Relaxed crystal structures

DyFe4B (P6/mmm), relaxed in r2SCAN:
{"group": "P6/mmm", "cell": {"a": 5.062, "c": 7.048}, "sites": [["Dy", "1a", 0, 0, 0], ["Dy", "1b", 0, 0, 0.5], ["Fe", "2c", "1/3", "2/3", 0], ["Fe", "6i", 0.5, 0, 0.2852], ["B", "2d", "1/3", "2/3", 0.5]]}

Dy2Fe14Al3 (R-3m), relaxed in r2SCAN:
{"group": "R-3m", "cell": {"a": 8.519, "c": 12.78}, "sites": [["Dy", "6c", 0, 0, 0.3484], ["Fe", "6c", 0, 0, 0.0937], ["Fe", "18f", 0.2947, 0, 0], ["Fe", "18h", 0.1658, 0.8342, 0.4938], ["Al", "9d", 0.5, 0, 0.5]]}

Dy2Fe14Al3 (R3m), relaxed in r2SCAN:
{"group": "R3m", "cell": {"a": 8.554, "c": 12.71}, "sites": [["Dy", "3a", 0, 0, 0.345], ["Dy", "3a", 0, 0, 0.6725], ["Fe", "3a", 0, 0, 0.109], ["Fe", "3a", 0, 0, 0.9179], ["Fe", "18c", 0.287, 0, 0.015], ["Fe", "9b", 0.5035, 0.4965, 0.5163], ["Fe", "9b", 0.8299, 0.1701, 0.525], ["Al", "9b", 0.1686, 0.8314, 0.5018]]}

DyFe2Si2 (I4/mmm), relaxed in r2SCAN:
{"group": "I4/mmm", "cell": {"a": 3.855, "c": 10.438}, "sites": [["Dy", "2a", 0, 0, 0], ["Fe", "4d", 0, 0.5, 0.25], ["Si", "4e", 0, 0, 0.3859]]}

Dy2Fe5B4 (Fmmm), relaxed in r2SCAN:
{"group": "Fmmm", "cell": {"a": 5.096, "b": 9.386, "c": 10.866}, "sites": [["Dy", "8i", 0, 0, 0.3507], ["Fe", "4a", 0, 0, 0], ["Fe", "8e", 0.25, 0.25, 0], ["Fe", "8f", 0.25, 0.25, 0.25], ["B", "16m", 0, 0.1574, 0.1357]]}

DyYFe4 (F-43m), relaxed in r2SCAN:
{"group": "F-43m", "cell": {"a": 7.334}, "sites": [["Dy", "4a", 0, 0, 0], ["Y", "4c", 0.25, 0.25, 0.25], ["Fe", "16e", 0.6254, 0.6254, 0.6254]]}

YFe2 (Fd-3m), relaxed in r2SCAN:
{"group": "Fd-3m", "origin": 2, "cell": {"a": 7.356}, "sites": [["Y", "8a", 0.125, 0.125, 0.125], ["Fe", "16d", 0.5, 0.5, 0.5]]}
